Relaxed structures: I41/amd In2S3(001) on R-3c LaAlO3(01-12)

1 cell of In2S3(001) on 2 of LaAlO3(01-12), with [010] along [2-201]; the film is strained by −1.0% and −1.2% in the plane and +1.4% along its normal. The learned potential PET-MAD placed the film on the substrate, for up to three pairs of terminations. DFT then relaxed up to 6 Å on each side of the interface, with the rest of the substrate held and the rest of the film rigid, and the same atoms of each slab alone.

The strained slab of I41/amd In2S3(001) alone (24 In and 36 S atoms), relaxed in r2SCAN+rVV10:
60
Lattice="5.3394 5.3496 0 -5.3394 5.3496 0 0 0 35.84" pbc="T T F"
S -2.63 4.711 6.631
S 0.309 7.661 6.631
S 0.084 2.081 7.108
S 2.934 4.941 7.108
In 2.844 7.522 7.204
In 0.174 10.199 7.204
In -1.16 6.186 8.001
In 0.222 2.22 9.665
In 2.797 4.799 9.664
S 0.167 4.851 9.691
S -2.488 7.518 9.692
S 2.896 7.467 9.746
S 0.123 10.252 9.747
In 1.511 8.861 11.212
S 0.207 2.205 12.241
S 2.814 4.815 12.239
In 0.278 4.746 12.392
In -2.596 7.625 12.392
S -2.385 4.96 12.56
S 0.069 7.408 12.558
S 0.065 4.959 15.033
S -2.387 7.412 15.034
In -2.592 4.74 15.199
In 0.272 7.626 15.201
S 2.812 7.554 15.352
S 0.209 10.163 15.352
In 1.51 3.512 16.418
S -2.513 4.817 17.867
S 0.196 7.549 17.868
In 2.845 7.52 17.916
In 0.178 10.196 17.915
S 0.156 2.142 17.963
S 2.868 4.875 17.965
In -1.16 6.184 19.416
S 2.877 7.488 20.479
S 0.142 10.227 20.48
In 0.078 2.064 20.63
In 2.943 4.951 20.631
S 0.285 4.736 20.797
S -2.606 7.633 20.799
S 0.286 2.281 23.271
S 2.738 4.735 23.272
In 0.073 4.947 23.438
In -2.391 7.42 23.441
S -2.462 4.879 23.59
S 0.144 7.487 23.59
In 4.181 6.184 24.656
S 0.183 4.838 26.14
S -2.504 7.525 26.14
S 2.781 7.586 26.083
S 0.236 10.129 26.081
In -2.438 4.901 26.162
In 0.118 7.461 26.164
In 1.512 3.511 27.834
In 2.846 7.521 28.616
In 0.177 10.193 28.614
S -2.58 4.755 28.718
S 0.262 7.609 28.717
S 0.042 2.033 29.202
S 2.982 4.982 29.206
